Relaxed surfaces of CdS2Ta3P2 (P-6m2)

Miller indices refer to the conventional cell with roughly a = 3.3 Å, c = 15.3 Å. A slab's termination, or an adsorbate's site, needn't be the most stable one. Unless it was free, the lattice is the bulk crystal's, which may come from another functional.

A (0001) slab (1 Cd, 2 P, 2 S and 3 Ta atoms), relaxed in r2SCAN with the first 3 atoms held:
8
Lattice="3.2981 0 0 -1.649 2.8562 0 0 0 27.5513" pbc="T T F"
Ta 0 0 11.879
P 0 1.904 13.55
Ta 0 0 15.206
Cd 0 1.904 7.56
S 0 1.904 10.307
P 0 1.904 16.857
Ta 0 0 18.557
S 0 1.904 20.108

A (10-12) slab (8 Cd, 16 P, 16 S and 24 Ta atoms), relaxed in r2SCAN with the first 26 atoms held:
64
Lattice="6.5961 0 0 0 16.5311 0 0 0 25.621" pbc="T T F"
Cd 0 13.241 11.119
Cd 3.298 13.241 11.119
Ta 0 8.427 11.376
Ta 3.298 8.427 11.376
P 1.649 6.53 11.691
P 4.947 6.53 11.691
Ta 1.649 1.195 11.756
Ta 4.947 1.195 11.756
S 0 15.926 12.108
S 3.298 15.926 12.108
S 1.649 9.569 12.811
S 4.947 9.569 12.811
Ta 1.649 4.318 12.906
Ta 4.947 4.318 12.906
P 0 2.435 13.227
P 3.298 2.435 13.227
Cd 1.649 12.254 13.799
Cd 4.947 12.254 13.799
Ta 1.649 7.44 14.056
Ta 4.947 7.44 14.056
Ta 0 0.208 14.436
Ta 3.298 0.208 14.436
P 0 5.543 14.372
P 3.298 5.543 14.372
S 1.649 14.939 14.788
S 4.947 14.939 14.788
S 1.649 10.989 6.972
Ta 1.649 6.093 7.716
P 0.001 4.286 7.802
P 3.297 4.286 7.802
Ta 4.947 6.142 7.842
Ta 1.649 9.495 8.671
Cd 1.649 13.133 8.672
P 0.066 7.539 8.916
P 3.232 7.539 8.916
Cd 4.947 14.195 8.984
Ta 4.947 9.277 9.052
S 4.947 0.418 9.246
Ta 0.01 2.211 9.21
Ta 3.288 2.211 9.21
S 1.649 0.409 9.267
S 0.03 10.612 10.125
S 3.268 10.612 10.125
Ta 0.003 5.306 10.171
Ta 3.295 5.306 10.171
P 1.649 3.404 10.579
P 4.947 3.401 10.581
Ta 0.037 3.36 15.572
Ta 3.261 3.36 15.572
S 0.006 8.516 15.583
S 3.292 8.516 15.583
Cd 0.019 11.194 15.901
Cd 3.279 11.194 15.901
P 1.649 1.46 16.024
P 4.947 1.482 15.998
Ta 3.435 6.351 16.692
Ta 6.459 6.351 16.692
P 4.947 4.379 17.035
Ta 1.649 15.801 16.96
Ta 4.947 15.828 16.951
P 1.649 4.687 17.141
S 4.947 7.307 18.317
S 3.304 15.071 18.447
S 6.59 15.071 18.447

A (11-21) slab (7 Cd, 14 P, 14 S and 21 Ta atoms), relaxed in r2SCAN with the first 21 atoms held:
56
Lattice="5.7124 0 0 2.8562 15.6002 0 0 0 26.0761" pbc="T T F"
P 1.904 5.718 11.072
Ta 5.712 7.364 11.247
P 1.904 9.011 11.422
Ta 5.712 10.673 11.599
S 7.617 12.232 11.764
Cd 7.617 15.077 12.067
S 4.76 2.322 12.369
Ta 2.856 3.881 12.535
P 4.76 5.543 12.712
Ta 2.856 7.19 12.887
P 4.76 8.837 13.062
Ta 2.856 10.499 13.239
S 4.76 12.058 13.404
Cd 4.76 14.903 13.707
S 1.904 2.148 14.009
Ta 5.712 3.707 14.175
P 1.904 5.369 14.352
Ta 5.712 7.016 14.527
P 1.904 8.662 14.702
Ta 5.712 10.325 14.878
S 7.617 11.883 15.044
S 1.872 2.714 7.335
P 1.962 6.057 7.591
Ta 5.985 4.246 7.913
P 1.978 9.384 7.932
S 7.647 12.653 8.172
Ta 5.963 7.669 8.318
Ta 5.977 11.029 8.667
S 4.676 2.597 9.066
Ta 2.793 4.194 9.212
P 4.695 5.862 9.397
Cd 7.722 14.914 9.366
Ta 2.788 7.538 9.559
P 4.682 9.207 9.752
Ta 2.806 10.878 9.906
S 4.709 12.473 10.103
S 1.904 2.478 10.736
Ta 5.708 4.034 10.868
Cd 4.722 15.324 10.952
Cd 7.482 14.885 14.882
S 4.695 1.939 15.646
Ta 2.801 3.51 15.861
P 4.683 5.178 16.017
Ta 2.782 6.833 16.213
P 4.678 8.494 16.362
Cd 4.421 15.002 16.43
Ta 2.811 10.159 16.573
S 4.707 11.783 16.704
Ta 5.968 3.35 17.11
Cd 7.606 13.747 17.421
S 1.916 1.706 17.536
Ta 5.952 6.706 17.467
P 1.968 4.99 17.842
Ta 5.952 10.053 17.8
P 1.97 8.302 18.188
S 7.637 11.531 18.624

A (11-21) slab (14 Cd, 28 P, 28 S and 42 Ta atoms), relaxed in r2SCAN with the first 42 atoms held:
112
Lattice="5.7124 0 0 0 31.2003 0 0 0 26.3786" pbc="T T F"
Ta 0 4.055 11.198
Ta 2.856 19.655 11.198
P 1.904 5.718 11.374
P 4.76 21.318 11.374
Ta 0 7.364 11.549
Ta 2.856 22.964 11.549
P 1.904 9.011 11.725
P 4.76 24.611 11.725
Ta 0 10.673 11.901
Ta 2.856 26.274 11.901
S 1.904 12.232 12.067
S 4.76 27.832 12.067
Cd 1.904 15.077 12.369
Cd 4.76 30.677 12.369
S 4.76 2.322 12.672
S 1.904 17.923 12.672
Ta 2.856 3.881 12.838
Ta 0 19.481 12.838
P 4.76 5.543 13.014
P 1.904 21.143 13.014
Ta 2.856 7.19 13.189
Ta 0 22.79 13.189
P 4.76 8.837 13.364
P 1.904 24.437 13.364
Ta 2.856 10.499 13.541
Ta 0 26.099 13.541
S 4.76 12.058 13.707
S 1.904 27.658 13.707
Cd 4.76 14.903 14.009
Cd 1.904 30.503 14.009
S 1.904 2.148 14.312
S 4.76 17.748 14.312
Ta 0 3.707 14.477
Ta 2.856 19.307 14.477
P 1.904 5.369 14.654
P 4.76 20.969 14.654
Ta 0 7.016 14.829
Ta 2.856 22.616 14.829
P 1.904 8.662 15.004
P 4.76 24.263 15.004
Ta 0 10.325 15.181
Ta 2.856 25.925 15.181
S 1.924 2.847 7.455
S 4.731 18.31 7.649
P 1.966 6.077 7.895
P 4.825 21.655 7.889
P 1.97 9.384 8.24
Ta 3.135 19.846 8.225
P 4.832 24.988 8.226
Ta 0.238 4.325 8.279
S 1.932 12.649 8.468
S 4.778 28.273 8.541
Ta 0.232 7.675 8.608
Ta 3.115 23.266 8.622
Cd 1.901 0.633 8.657
Ta 0.257 11.03 8.974
Ta 3.12 26.626 8.959
S 4.705 2.594 9.375
S 1.826 18.207 9.387
Ta 2.808 4.216 9.507
Ta 5.652 19.797 9.522
Cd 4.425 30.579 9.647
P 4.677 5.885 9.714
Cd 2.011 14.9 9.671
P 1.841 21.464 9.705
Ta 2.782 7.546 9.865
Ta 5.644 23.14 9.86
P 4.682 9.206 10.061
P 1.828 24.804 10.052
Ta 2.806 10.879 10.206
Ta 5.656 26.468 10.216
S 4.707 12.476 10.409
S 1.842 28.038 10.424
S 1.898 2.492 11.045
S 4.757 18.084 11.044
Cd 1.767 30.689 11.193
Cd 4.721 15.33 11.255
Cd 4.721 30.251 15.124
Cd 1.767 14.891 15.186
S 1.898 11.888 15.334
S 4.757 27.496 15.335
S 4.707 1.904 15.97
S 1.842 17.543 15.955
Ta 2.806 3.501 16.172
Ta 5.656 19.112 16.162
P 4.682 5.174 16.317
P 1.828 20.777 16.326
Ta 2.782 6.834 16.513
Ta 5.644 22.441 16.518
P 4.677 8.495 16.664
Cd 4.425 15.001 16.732
P 1.841 24.117 16.674
Cd 2.011 30.68 16.708
Ta 2.808 10.164 16.871
Ta 5.652 25.783 16.857
S 4.705 11.786 17.004
S 1.826 27.373 16.992
Ta 0.257 3.35 17.405
Ta 3.12 18.954 17.419
Cd 1.901 13.747 17.722
Ta 0.232 6.705 17.77
S 4.778 17.307 17.838
Ta 3.115 22.315 17.757
S 1.932 1.731 17.911
P 1.97 4.996 18.139
Ta 0.238 10.055 18.1
P 4.832 20.592 18.152
Ta 3.135 25.735 18.153
P 1.966 8.303 18.483
P 4.825 23.926 18.489
S 4.731 27.27 18.73
S 1.924 11.533 18.924

A (10-12) slab (4 Cd, 8 P, 8 S and 12 Ta atoms), relaxed in r2SCAN with the first 12 atoms held:
32
Lattice="3.2981 0 0 0 16.5311 0 0 0 25.3645" pbc="T T F"
S 1.649 0.382 10.863
S 0 10.556 11.565
Ta 0 5.305 11.661
P 1.649 3.422 11.982
Cd 0 13.241 12.554
Ta 0 8.427 12.811
P 1.649 6.53 13.126
Ta 1.649 1.195 13.191
S 0 15.926 13.543
S 1.649 9.569 14.245
Ta 1.649 4.318 14.341
P 0 2.435 14.662
P 1.649 8.384 7.691
Ta 0 10.205 7.761
S 0 1.382 8.023
Ta 1.649 3.165 8.028
S 1.649 11.685 8.735
Ta 1.649 6.282 9.039
P 0 4.446 9.3
Ta 1.649 9.424 10.088
Cd 1.649 14.139 10.436
Ta 0 2.196 10.47
P 0 7.482 10.453
Cd 1.649 12.91 14.959
Ta 1.649 7.444 15.494
Ta 0 0.23 15.873
P 0 5.535 15.921
Cd 0 10.959 16.394
S 1.649 15.04 16.419
Ta 0 3.281 16.873
S 0 8.48 17.032
P 1.649 1.589 17.355

A (11-20) slab (7 Cd, 14 P, 14 S and 21 Ta atoms), relaxed in r2SCAN:
56
Lattice="5.7124 0 0 0 15.5128 0 0 0 24.7942" pbc="T T F"
P 1.967 6.063 7.227
P 1.967 9.45 7.227
S 1.865 2.648 7.313
S 1.865 12.865 7.313
Ta 0.282 4.324 7.774
Ta 0.259 7.756 7.795
Ta 0.282 11.189 7.774
Cd 1.78 0 8.237
P 4.685 6.059 9.04
Ta 2.787 7.756 9.034
P 4.685 9.453 9.04
S 4.682 2.784 9.075
Ta 2.79 4.371 9.052
Ta 2.79 11.142 9.052
S 4.682 12.729 9.075
Cd 4.652 0 9.628
Ta 5.708 4.407 10.718
P 1.906 6.094 10.741
Ta 5.704 7.756 10.714
P 1.906 9.419 10.741
Ta 5.708 11.105 10.718
S 1.9 2.855 10.774
S 1.9 12.657 10.774
Cd 1.886 0 11.006
Cd 4.744 0 12.397
S 4.751 2.858 12.397
Ta 2.86 4.444 12.397
P 4.774 6.089 12.397
Ta 2.856 7.756 12.397
P 4.774 9.424 12.397
Ta 2.86 11.069 12.397
S 4.751 12.654 12.397
Cd 1.886 0 13.788
S 1.9 2.855 14.021
S 1.9 12.657 14.021
Ta 5.708 4.407 14.076
P 1.906 6.094 14.053
Ta 5.704 7.756 14.08
P 1.906 9.419 14.053
Ta 5.708 11.105 14.076
Cd 4.652 0 15.166
S 4.682 2.784 15.719
Ta 2.79 4.371 15.742
Ta 2.79 11.142 15.742
S 4.682 12.729 15.719
P 4.685 6.059 15.754
Ta 2.787 7.756 15.76
P 4.685 9.453 15.754
Cd 1.78 0 16.557
Ta 0.282 4.324 17.02
Ta 0.259 7.756 16.999
Ta 0.282 11.189 17.02
S 1.865 2.648 17.481
S 1.865 12.865 17.481
P 1.967 6.063 17.567
P 1.967 9.45 17.567

A (10-13) slab (5 Cd, 10 P, 10 S and 15 Ta atoms), relaxed in r2SCAN with the first 15 atoms held:
40
Lattice="3.2981 0 0 1.649 17.7219 0 0 0 27.2096" pbc="T T F"
P 3.298 3.499 11.592
Ta 1.649 5.408 11.559
S 1.649 10.614 12.259
Ta 3.298 1.115 12.45
S 3.298 17.004 12.526
P 3.298 6.398 13.193
Ta 1.649 8.321 13.168
Cd 1.649 13.119 13.643
P 1.649 2.118 14.092
Ta 3.298 4.028 14.059
S 3.298 9.233 14.759
S 1.649 15.623 15.026
Ta 3.298 17.455 14.95
P 1.649 5.017 15.693
Ta 3.298 6.94 15.668
S 1.649 2.156 7.337
Ta 3.298 3.917 7.621
P 3.298 9.034 8.078
Ta 1.649 10.815 8.397
P 1.649 4.943 9.099
Ta 3.298 6.783 9.113
S 3.298 12.094 9.615
Ta 1.649 2.57 9.88
Cd 1.649 15.853 9.92
S 3.298 0.743 9.971
Ta 3.298 9.709 10.613
P 1.649 7.748 10.702
Cd 3.298 14.099 11.502
Cd 3.298 12.488 15.956
P 3.298 0.757 16.52
Ta 1.649 2.656 16.567
Cd 1.649 10.453 17.233
S 1.649 7.822 17.285
Ta 1.649 16.116 17.441
S 3.298 14.334 17.755
Ta 1.649 5.564 18.241
P 3.298 3.589 18.317
Ta 3.298 1.226 18.857
P 3.298 17.211 19.123
S 3.298 6.335 19.809

A (10-13) slab (7 Cd, 14 P, 14 S and 21 Ta atoms), relaxed in r2SCAN with the first 15 atoms held:
56
Lattice="3.2981 0 0 1.649 17.7219 0 0 0 32.2099" pbc="T T F"
P 1.649 2.118 14.092
Ta 3.298 4.028 14.059
S 3.298 9.233 14.759
S 1.649 15.623 15.026
Ta 3.298 17.455 14.95
P 1.649 5.017 15.693
Ta 3.298 6.94 15.668
Cd 3.298 11.738 16.143
P 3.298 0.737 16.592
Ta 1.649 2.647 16.559
S 1.649 7.852 17.259
S 3.298 14.242 17.526
Ta 1.649 16.074 17.451
P 3.298 3.636 18.194
Ta 1.649 5.56 18.169
S 1.649 2.15 7.332
Ta 3.298 3.905 7.629
P 3.298 9.01 8.039
Ta 1.649 10.795 8.365
P 1.649 4.924 9.116
Ta 3.298 6.763 9.098
S 3.298 12.09 9.573
Ta 1.649 2.543 9.887
S 3.298 0.709 9.97
Cd 1.649 15.736 10.217
Ta 3.298 9.692 10.565
P 1.649 7.734 10.682
P 3.298 3.497 11.579
Ta 1.649 5.418 11.577
Cd 3.298 13.863 11.769
S 1.649 10.612 12.182
Ta 3.298 1.143 12.443
S 3.298 17.022 12.522
Ta 1.649 8.341 13.142
P 3.298 6.415 13.205
Cd 1.649 12.962 14.025
Cd 1.649 10.451 18.265
Ta 3.298 1.271 19.076
P 3.298 17.09 19.092
S 3.298 6.464 19.764
Ta 3.298 14.699 19.955
S 1.649 12.867 20.07
P 1.649 2.254 20.744
Ta 3.298 4.162 20.671
Cd 3.298 9.934 20.674
P 1.649 15.718 21.531
Ta 3.298 17.613 21.581
Cd 1.649 7.815 21.954
S 1.649 5.078 22.277
Ta 1.649 13.354 22.465
S 3.298 11.562 22.727
P 3.298 0.836 23.339
Ta 1.649 2.826 23.264
Ta 1.649 16.192 23.868
P 3.298 14.455 24.15
S 3.298 3.587 24.828
